Relaxed structures: Fm-3m Ar(111) on C2/c CaGa4O7(100)

9 cells of Ar(111) on 2 of CaGa4O7(100), with [1-10] along [01-1]; the film is strained by +2.3% and −4.1% in the plane and +0.9% along its normal. The learned potential PET-MAD placed the film on the substrate, for up to three pairs of terminations. DFT then relaxed up to 6 Å on each side of the interface, with the rest of the substrate held and the rest of the film rigid, and the same atoms of each slab alone.

The interface (Ar63Ca12Ga48O84), relaxed in r2SCAN+rVV10:
207
Lattice="5.6186 9.1174 0 -5.6186 9.1174 0 0 0 53.76" pbc="T T F"
O -1.784 8.903 7.109
O 3.835 8.903 7.109
Ca -0.865 6.83 7.667
Ca -0.865 15.947 7.667
O -1.94 4.707 7.841
O -1.94 13.824 7.841
O 0.182 2.348 7.992
O 0.182 11.465 7.992
O 0.648 5.308 8.16
Ga -0.726 9.978 8.197
Ga 4.892 9.978 8.197
O 0.648 14.426 8.16
Ga -3.163 8.761 8.406
Ga 2.456 8.761 8.406
Ga -0.482 3.899 8.579
Ga -0.482 13.016 8.579
Ga -3.302 5.393 8.801
Ga 2.317 5.393 8.801
O -5.015 8.671 8.868
O 0.604 8.671 8.868
O -2.677 7.108 8.953
O 2.942 7.108 8.953
O -2.253 10.122 9.319
O 3.365 10.122 9.319
O -0.721 3.959 10.495
O -0.721 13.077 10.495
O 2.071 4.842 10.553
O 2.07 13.96 10.553
Ga -4.955 8.317 10.847
Ga 0.663 8.317 10.847
Ga -2.144 9.911 11.142
Ga 3.474 9.911 11.142
Ga 0.449 5.078 11.439
O -0.161 6.786 11.395
Ga 0.449 14.196 11.439
O -0.161 15.903 11.395
Ga -2.295 3.913 11.509
Ga -2.296 13.03 11.509
O -3.28 8.521 11.56
O 2.338 8.521 11.56
O -0.389 9.644 11.557
O 5.229 9.644 11.557
O -2.831 11.376 11.929
O 2.788 11.376 11.929
Ca 0.849 1.873 13.009
O 0.849 4.217 13.009
O -1.96 4.9 13.009
Ca -1.96 7.244 13.009
Ca 3.658 7.244 13.009
Ca 0.849 10.99 13.009
O 0.849 13.335 13.009
O -1.96 14.018 13.009
O -0.92 2.282 14.449
O -3.729 6.835 14.449
O 1.89 6.835 14.449
O -0.92 11.4 14.449
Ga -1.513 3.985 14.538
Ga 1.296 5.132 14.538
O -0.694 8.518 14.451
O 4.925 8.518 14.451
O -3.503 9.717 14.451
O 2.116 9.717 14.451
Ga -1.513 13.102 14.538
Ga 1.296 14.25 14.538
Ga -4.585 8.334 15.036
Ga 1.034 8.334 15.036
Ga -1.775 9.901 15.036
Ga 3.843 9.901 15.036
O -0.354 5.138 15.445
O -3.163 13.097 15.445
O 2.455 13.097 15.445
O -0.354 14.255 15.445
O -4.694 8.538 16.903
O 0.925 8.538 16.903
O -1.884 9.697 16.903
O 3.734 9.697 16.903
Ga -0.463 5.342 17.311
Ga -3.272 12.893 17.311
Ga 2.346 12.893 17.311
Ga -0.463 14.46 17.311
Ga -0.725 8.544 17.809
Ga 4.893 8.544 17.809
Ga -3.534 9.691 17.809
Ga 2.084 9.691 17.809
O -1.545 3.959 17.896
O 1.265 5.158 17.896
O -1.319 6.841 17.898
O -4.128 11.394 17.898
O 1.491 11.394 17.898
O -1.545 13.077 17.896
O 1.265 14.275 17.896
O -1.319 15.958 17.898
Ca -0.278 2.686 19.338
Ca -3.087 6.432 19.338
Ca 2.531 6.432 19.338
O -3.087 8.776 19.338
O 2.531 8.776 19.338
O -0.278 9.459 19.338
O 5.341 9.459 19.338
Ca -0.278 11.803 19.338
O -2.207 11.415 20.43
O 3.411 11.415 20.428
O 0.948 4.025 20.798
O -1.782 5.164 20.81
Ga -2.738 9.755 20.839
Ga 2.881 9.755 20.838
O 0.946 13.143 20.8
O -1.783 14.285 20.814
O 0.722 6.885 20.921
Ga 0.133 8.6 20.906
O 0.724 16.004 20.927
Ga 0.133 17.719 20.907
Ga -2.912 12.878 21.204
Ga 2.706 12.877 21.203
Ga -0.094 5.363 21.502
Ga -0.095 14.481 21.503
O -1.485 8.829 21.803
O 4.13 8.827 21.801
O -4.311 9.711 21.862
O 1.309 9.709 21.861
O -2.817 12.684 23.03
O 2.799 12.681 23.029
O -2.404 6.589 23.435
O -0.06 4.996 23.477
O 3.21 6.596 23.453
O -0.059 14.119 23.483
Ga -1.732 8.286 23.558
Ga 3.881 8.294 23.558
Ga -4.549 9.775 23.774
Ga 1.068 9.774 23.771
Ga -1.909 4.926 23.931
Ga -1.912 14.047 23.936
Ga 1.275 3.713 24.15
O -0.054 8.356 24.191
Ga 1.277 12.827 24.152
O -0.059 17.477 24.188
O 0.405 2.203 24.384
O 0.4 11.32 24.378
O -3.077 9.002 24.532
O 2.544 9.018 24.538
Ca -4.167 6.88 24.788
Ca 1.466 6.896 24.831
O 2.342 13.889 25.248
O 2.338 4.77 25.252
Ar -0.704 6.497 27.095
Ar 4.834 9.742 27.316
Ar -0.617 12.853 27.272
Ar -2.457 9.726 27.847
Ar 1.144 9.706 27.805
Ar 3.03 6.687 27.928
Ar 1.164 15.888 27.921
Ar 1.132 3.552 28.09
Ar 3.072 12.736 28.211
Ar -2.54 7.556 30.977
Ar 1.149 7.585 30.954
Ar -4.443 10.567 31.004
Ar -0.698 10.63 30.98
Ar -2.566 13.655 31.032
Ar 1.132 13.675 31.039
Ar -0.717 16.703 31.013
Ar -0.657 4.533 31.123
Ar 3.047 10.608 31.064
Ar -0.654 2.472 34.05
Ar -2.527 5.512 34.05
Ar 1.219 5.512 34.05
Ar -4.4 8.551 34.05
Ar -0.654 8.551 34.05
Ar 3.092 8.551 34.05
Ar -2.527 11.59 34.05
Ar 1.219 11.59 34.05
Ar -0.654 14.629 34.05
Ar 1.219 3.486 37.067
Ar -0.654 6.525 37.067
Ar 3.092 6.525 37.067
Ar -2.527 9.564 37.067
Ar 1.219 9.564 37.067
Ar 4.965 9.564 37.067
Ar -0.654 12.603 37.067
Ar 3.092 12.603 37.067
Ar 1.219 15.642 37.067
Ar -0.654 4.498 40.084
Ar -2.527 7.538 40.084
Ar 1.219 7.538 40.084
Ar -4.4 10.577 40.084
Ar -0.654 10.577 40.084
Ar 3.092 10.577 40.084
Ar -2.527 13.616 40.084
Ar 1.219 13.616 40.084
Ar -0.654 16.655 40.084
Ar -0.653 2.39 43.242
Ar -2.526 5.429 43.242
Ar 1.22 5.429 43.242
Ar -4.399 8.468 43.242
Ar -0.653 8.468 43.242
Ar 3.092 8.468 43.242
Ar -2.526 11.507 43.242
Ar 1.22 11.507 43.242
Ar -0.653 14.546 43.242
Ar 1.225 3.422 46.355
Ar -0.648 6.461 46.355
Ar 3.098 6.461 46.355
Ar -2.521 9.5 46.355
Ar 1.225 9.5 46.355
Ar 4.971 9.5 46.355
Ar -0.648 12.539 46.355
Ar 3.098 12.539 46.355
Ar 1.225 15.579 46.355

The strained slab of Fm-3m Ar(111) alone (Ar63), relaxed in r2SCAN+rVV10:
63
Lattice="5.6186 9.1174 0 -5.6186 9.1174 0 0 0 32" pbc="T T F"
Ar 0.92 4.071 6.598
Ar -0.949 7.112 6.598
Ar 2.796 7.11 6.593
Ar -2.829 10.147 6.599
Ar 0.92 10.146 6.596
Ar 4.67 10.152 6.6
Ar -0.944 13.185 6.588
Ar 2.795 13.184 6.602
Ar 0.915 16.225 6.598
Ar 0.931 2.108 9.693
Ar -0.943 5.139 9.692
Ar 2.799 5.141 9.693
Ar -2.822 8.184 9.692
Ar 0.932 8.182 9.692
Ar 4.669 8.187 9.696
Ar -0.94 11.222 9.696
Ar 2.804 11.224 9.69
Ar 0.928 14.264 9.698
Ar -0.126 2.541 13.106
Ar -1.999 5.58 13.106
Ar 1.746 5.58 13.106
Ar -3.872 8.619 13.106
Ar -0.126 8.619 13.106
Ar 3.619 8.619 13.106
Ar -1.999 11.659 13.106
Ar 1.746 11.659 13.106
Ar -0.126 14.698 13.106
Ar -0.126 0.515 16.123
Ar -1.999 3.554 16.123
Ar 1.746 3.554 16.123
Ar -3.872 6.593 16.123
Ar -0.126 6.593 16.123
Ar 3.619 6.593 16.123
Ar -1.999 9.632 16.123
Ar 1.746 9.632 16.123
Ar -0.126 12.672 16.123
Ar -0.126 4.567 19.14
Ar -1.999 7.606 19.14
Ar 1.746 7.606 19.14
Ar -3.872 10.646 19.14
Ar -0.126 10.645 19.14
Ar 3.619 10.645 19.14
Ar -1.999 13.685 19.14
Ar 1.746 13.685 19.14
Ar -0.126 16.724 19.14
Ar -0.126 2.458 22.299
Ar -1.998 5.497 22.299
Ar 1.747 5.497 22.299
Ar -3.871 8.537 22.299
Ar -0.126 8.537 22.299
Ar 3.62 8.537 22.299
Ar -1.998 11.576 22.299
Ar 1.747 11.576 22.299
Ar -0.126 14.615 22.299
Ar -0.12 0.452 25.412
Ar -1.993 3.491 25.412
Ar 1.753 3.491 25.412
Ar -3.866 6.53 25.412
Ar -0.12 6.53 25.412
Ar 3.626 6.53 25.412
Ar -1.993 9.569 25.412
Ar 1.753 9.569 25.412
Ar -0.12 12.608 25.412

The interface (Ar63Ca12Ga48O84), relaxed in r2SCAN+rVV10:
207
Lattice="5.6186 9.1174 0 -5.6186 9.1174 0 0 0 53.76" pbc="T T F"
O -0.72 3.827 7.319
O 2.088 5.289 7.316
O -0.72 12.944 7.319
O 2.088 14.406 7.316
Ga -2.358 4.104 7.984
Ga 0.452 5.013 7.986
Ga -4.902 8.23 8.012
Ga 0.716 8.23 8.012
Ga -2.093 9.999 8.014
Ga 3.526 9.999 8.014
Ga -2.358 13.221 7.984
Ga 0.452 14.13 7.986
O -0.327 0.603 8.133
O -3.138 8.51 8.134
O 2.481 8.51 8.134
O -0.327 9.72 8.133
O -0.231 6.773 8.187
O -3.036 11.459 8.19
O 2.583 11.459 8.19
O -0.231 15.89 8.187
Ca 0.81 2.077 9.651
O 0.503 4.293 9.748
O -2.306 4.824 9.747
Ca -1.998 7.039 9.655
Ca 3.62 7.039 9.655
Ca 0.81 11.195 9.651
O 0.503 13.41 9.748
O -2.306 13.941 9.747
O -1.01 2.228 11.023
O -3.82 6.889 11.023
O 1.799 6.889 11.023
O -0.765 8.497 11.033
O 4.853 8.497 11.033
O -3.574 9.737 11.031
O 2.044 9.737 11.031
O -1.01 11.345 11.023
Ga -1.467 3.985 11.124
Ga 1.341 5.133 11.125
Ga -1.467 13.102 11.124
Ga 1.341 14.25 11.125
Ga -4.658 8.365 11.659
Ga 0.96 8.365 11.659
Ga -1.849 9.87 11.659
Ga 3.769 9.87 11.659
O -0.354 5.138 12.074
O -3.163 13.097 12.074
O 2.455 13.097 12.074
O -0.354 14.255 12.074
O -4.694 8.538 13.532
O 0.925 8.538 13.532
O -1.884 9.697 13.532
O 3.734 9.697 13.532
Ga -0.463 5.342 13.94
Ga -3.272 12.893 13.94
Ga 2.346 12.893 13.94
Ga -0.463 14.46 13.94
Ga -0.725 8.544 14.439
Ga 4.893 8.544 14.439
Ga -3.534 9.691 14.439
Ga 2.084 9.691 14.439
O -1.545 3.959 14.525
O 1.265 5.158 14.525
O -1.319 6.841 14.528
O -4.128 11.394 14.528
O 1.491 11.394 14.528
O -1.545 13.077 14.525
O 1.265 14.275 14.525
O -1.319 15.958 14.528
Ca -0.278 2.686 15.968
Ca -3.087 6.432 15.968
Ca 2.531 6.432 15.968
O -3.087 8.776 15.968
O 2.531 8.776 15.968
O -0.278 9.459 15.968
O 5.341 9.459 15.968
Ca -0.278 11.803 15.968
O 0.989 3.959 17.41
O -1.82 5.158 17.41
O 0.763 6.841 17.408
O -2.046 11.394 17.408
O 3.572 11.394 17.408
O 0.989 13.077 17.41
O -1.82 14.275 17.41
O 0.763 15.958 17.408
Ga 0.169 8.544 17.497
Ga -2.64 9.691 17.497
Ga 2.979 9.691 17.497
Ga 0.169 17.661 17.497
Ga -0.093 5.342 17.995
Ga -2.902 12.893 17.995
Ga 2.717 12.893 17.995
Ga -0.093 14.46 17.995
O -1.481 8.538 18.404
O 4.138 8.538 18.404
O -4.29 9.697 18.404
O 1.328 9.697 18.404
O -0.239 5.147 19.842
O -3.049 13.091 19.842
O 2.573 13.084 19.84
O -0.237 14.264 19.84
Ga -1.546 8.355 20.269
Ga 4.075 8.356 20.269
Ga -4.35 9.881 20.269
Ga 1.261 9.88 20.269
Ga 0.882 3.993 20.795
Ga -1.928 5.127 20.791
Ga 0.884 13.104 20.785
Ga -1.925 14.246 20.787
O 0.426 2.236 20.904
O -2.393 6.882 20.898
O 3.231 6.882 20.898
O 0.175 8.513 20.907
O -2.629 9.725 20.906
O 2.982 9.719 20.904
O 0.414 11.353 20.897
O 0.177 17.634 20.906
O -1.117 4.271 22.178
O 1.691 4.843 22.186
Ca 4.207 11.17 22.247
O -1.119 13.4 22.18
O 1.693 13.957 22.172
Ca -4.227 7.053 22.254
Ca 1.402 7.06 22.251
Ca -1.414 11.187 22.261
O -0.396 6.779 23.666
O -3.205 11.464 23.703
O 2.43 11.46 23.678
O -0.38 15.89 23.708
O -0.305 0.598 23.813
O -3.107 8.521 23.789
O 2.507 8.511 23.817
O -0.296 9.729 23.807
Ga 1.763 4.115 23.938
Ga -1.049 5.016 23.923
Ga -1.34 8.235 23.875
Ga 4.274 8.217 23.928
Ga -4.157 10.009 23.895
Ga 1.472 10.012 23.903
Ga 1.767 13.22 23.919
Ga -1.039 14.124 23.931
O -2.679 5.268 24.626
O 2.955 5.263 24.645
O 0.138 12.95 24.62
O 0.138 3.882 24.654
Ar 3.911 7.64 26.838
Ar -1.833 10.718 26.797
Ar 0.18 7.543 26.878
Ar 1.83 10.72 26.912
Ar -3.68 7.54 26.959
Ar 0.099 1.611 27.057
Ar -1.761 4.611 27.896
Ar 1.98 4.598 27.904
Ar 0.053 13.739 27.934
Ar -1.202 8.922 30.012
Ar 2.553 8.914 30.081
Ar -4.94 8.904 30.187
Ar -1.171 2.795 30.968
Ar -3.106 5.936 30.984
Ar 0.628 5.952 30.984
Ar -3.044 11.908 30.983
Ar 0.696 11.905 30.979
Ar -1.25 15.057 31.005
Ar 0.666 3.77 33.959
Ar -1.207 6.809 33.959
Ar 2.539 6.809 33.959
Ar -3.08 9.848 33.959
Ar 0.666 9.848 33.959
Ar 4.412 9.848 33.959
Ar -1.207 12.887 33.959
Ar 2.539 12.887 33.959
Ar 0.666 15.927 33.959
Ar 0.666 1.744 36.976
Ar -1.207 4.783 36.976
Ar 2.539 4.783 36.976
Ar -3.08 7.822 36.976
Ar 0.666 7.822 36.976
Ar 4.412 7.822 36.976
Ar -1.207 10.861 36.976
Ar 2.539 10.861 36.976
Ar 0.666 13.9 36.976
Ar -1.207 2.757 39.993
Ar -3.08 5.796 39.993
Ar 0.666 5.796 39.993
Ar -4.952 8.835 39.993
Ar -1.207 8.835 39.993
Ar 2.539 8.835 39.993
Ar -3.08 11.874 39.993
Ar 0.666 11.874 39.993
Ar -1.207 14.914 39.993
Ar 0.667 3.687 43.152
Ar -1.206 6.726 43.152
Ar 2.54 6.726 43.152
Ar -3.079 9.765 43.152
Ar 0.667 9.765 43.152
Ar 4.413 9.765 43.152
Ar -1.206 12.805 43.152
Ar 2.54 12.805 43.152
Ar 0.667 15.844 43.152
Ar 0.672 1.68 46.264
Ar -1.2 4.72 46.264
Ar 2.545 4.72 46.264
Ar -3.073 7.759 46.264
Ar 0.672 7.759 46.264
Ar 4.418 7.759 46.264
Ar -1.2 10.798 46.264
Ar 2.545 10.798 46.264
Ar 0.672 13.837 46.264

The interface (Ar63Ca12Ga48O84), relaxed in r2SCAN+rVV10:
207
Lattice="5.6186 9.1174 0 -5.6186 9.1174 0 0 0 53.76" pbc="T T F"
O 0.359 2.425 7.308
O 0.359 11.542 7.308
O -2.313 3.755 7.537
O -2.425 6.719 7.542
O 3.194 6.719 7.542
O -2.313 12.872 7.537
O 0.503 5.357 7.61
O 0.503 14.474 7.61
Ga -0.196 0.906 7.844
Ga -0.569 3.954 7.819
Ga -0.196 10.023 7.844
Ga -0.569 13.071 7.819
Ga 2.259 5.162 7.853
Ga 2.259 14.28 7.853
Ga -2.974 8.156 8.298
Ga 2.644 8.156 8.298
O -4.801 8.608 8.365
O 0.818 8.608 8.365
O -1.913 9.679 8.383
O 3.706 9.679 8.383
O -0.64 3.868 9.834
O 2.172 5.159 9.844
O -0.64 12.986 9.834
O 2.172 14.276 9.844
Ga -5.008 8.246 10.218
Ga 0.611 8.246 10.218
Ga -2.085 10.003 10.243
Ga 3.534 10.003 10.243
O -3.126 8.408 10.416
O 2.492 8.408 10.416
Ga 0.511 5.066 10.638
Ga 0.511 14.184 10.638
Ga -2.289 4.003 10.665
Ga -2.289 13.121 10.665
O -0.375 9.677 10.815
O 5.244 9.677 10.815
O -0.135 6.773 10.882
O -2.941 11.408 10.905
O 2.678 11.408 10.905
O -0.135 15.89 10.882
Ca 0.849 1.873 12.244
O 0.849 4.217 12.244
O -1.96 4.9 12.244
Ca -1.96 7.244 12.244
Ca 3.658 7.244 12.244
Ca 0.849 10.99 12.244
O 0.849 13.335 12.244
O -1.96 14.018 12.244
O -0.92 2.282 13.684
O -3.729 6.835 13.684
O 1.89 6.835 13.684
O -0.694 8.518 13.687
O 4.925 8.518 13.687
O -3.503 9.717 13.687
O 2.116 9.717 13.687
O -0.92 11.4 13.684
Ga -1.513 3.985 13.773
Ga 1.296 5.132 13.773
Ga -1.513 13.102 13.773
Ga 1.296 14.25 13.773
Ga -4.585 8.334 14.272
Ga 1.034 8.334 14.272
Ga -1.775 9.901 14.272
Ga 3.843 9.901 14.272
O -0.354 5.138 14.68
O -3.163 13.097 14.68
O 2.455 13.097 14.68
O -0.354 14.255 14.68
O -4.694 8.538 16.138
O 0.925 8.538 16.138
O -1.884 9.697 16.138
O 3.734 9.697 16.138
Ga -0.463 5.342 16.547
Ga -3.272 12.893 16.547
Ga 2.346 12.893 16.547
Ga -0.463 14.46 16.547
Ga -0.725 8.544 17.045
Ga 4.893 8.544 17.045
Ga -3.534 9.691 17.045
Ga 2.084 9.691 17.045
O -1.545 3.959 17.132
O 1.265 5.158 17.132
O -1.319 6.841 17.134
O -4.128 11.394 17.134
O 1.491 11.394 17.134
O -1.545 13.077 17.132
O 1.265 14.275 17.132
O -1.319 15.958 17.134
Ca -0.278 2.686 18.574
Ca -3.087 6.432 18.574
Ca 2.531 6.432 18.574
O -3.087 8.776 18.574
O 2.531 8.776 18.574
O -0.278 9.459 18.574
O 5.341 9.459 18.574
Ca -0.278 11.803 18.574
O 0.712 6.852 19.937
O -2.096 11.387 19.942
O 3.518 11.384 19.936
O 1.01 3.953 20.045
O -1.8 5.164 20.044
O 0.715 15.966 19.955
Ga 0.102 8.526 20.093
Ga -2.707 9.712 20.091
Ga 2.908 9.71 20.093
O 1.006 13.072 20.055
O -1.802 14.284 20.052
Ga 0.101 17.641 20.093
Ga -0.063 5.344 20.628
Ga -2.874 12.893 20.634
Ga 2.746 12.892 20.632
Ga -0.067 14.459 20.643
O -4.334 9.616 21.049
O -1.524 8.625 21.053
O 4.092 8.621 21.053
O 1.283 9.613 21.057
O 0.021 5.379 22.473
O -2.803 12.865 22.482
O 2.835 12.857 22.476
O -0.013 14.484 22.495
Ga -1.766 8.393 22.884
Ga 3.851 8.393 22.886
Ga -4.574 9.843 22.88
Ga 1.038 9.844 22.89
O 0.19 2.231 23.41
O -2.629 6.886 23.398
O 2.999 6.892 23.435
O 0.174 11.341 23.431
Ga 0.706 3.968 23.558
Ga -2.112 5.152 23.561
O -0.062 8.519 23.566
O -2.872 9.71 23.563
O 2.746 9.713 23.561
Ga 0.68 13.079 23.596
Ga -2.103 14.271 23.573
O -0.06 17.642 23.555
Ca 3.687 11.614 24.241
Ca 0.868 6.616 24.255
Ca -1.964 11.617 24.272
Ca 0.876 15.747 24.257
O -0.808 4.484 24.683
O 2 4.635 24.694
O -0.819 13.588 24.715
O 1.999 13.76 24.688
Ar -4.515 10.712 26.777
Ar -2.702 7.409 26.863
Ar -0.842 16.526 26.86
Ar -0.759 10.545 26.959
Ar 2.972 10.615 27.113
Ar 1.087 7.457 27.31
Ar 1.04 13.542 27.948
Ar -2.611 13.581 27.983
Ar -0.805 4.502 28.062
Ar -4.545 7.445 30.157
Ar -2.673 10.575 30.208
Ar -0.743 1.462 30.316
Ar 1.077 10.544 30.347
Ar -0.821 7.505 30.777
Ar 2.993 7.529 30.816
Ar -2.685 4.435 31.062
Ar 1.116 4.465 31.063
Ar -0.77 13.559 31.063
Ar 1.103 2.323 33.907
Ar -0.77 5.362 33.907
Ar 2.975 5.362 33.907
Ar -2.643 8.401 33.907
Ar 1.102 8.401 33.907
Ar 4.848 8.401 33.907
Ar -0.77 11.44 33.907
Ar 2.975 11.44 33.907
Ar 1.102 14.479 33.907
Ar -0.77 3.336 36.924
Ar -2.643 6.375 36.924
Ar 1.102 6.375 36.924
Ar -4.516 9.414 36.924
Ar -0.77 9.414 36.924
Ar 2.975 9.414 36.924
Ar -2.643 12.453 36.924
Ar 1.102 12.453 36.924
Ar -0.77 15.492 36.924
Ar -0.77 1.31 39.941
Ar -2.643 4.349 39.941
Ar 1.102 4.349 39.941
Ar -4.516 7.388 39.941
Ar -0.77 7.388 39.941
Ar 2.975 7.388 39.941
Ar -2.643 10.427 39.941
Ar 1.102 10.427 39.941
Ar -0.77 13.466 39.941
Ar 1.103 2.24 43.1
Ar -0.77 5.279 43.1
Ar 2.976 5.279 43.1
Ar -2.643 8.318 43.1
Ar 1.103 8.318 43.1
Ar 4.849 8.318 43.1
Ar -0.77 11.357 43.1
Ar 2.976 11.357 43.1
Ar 1.103 14.396 43.1
Ar -0.764 3.272 46.212
Ar -2.637 6.311 46.212
Ar 1.109 6.311 46.212
Ar -4.51 9.35 46.212
Ar -0.764 9.35 46.212
Ar 2.982 9.35 46.212
Ar -2.637 12.389 46.212
Ar 1.109 12.389 46.212
Ar -0.764 15.429 46.212
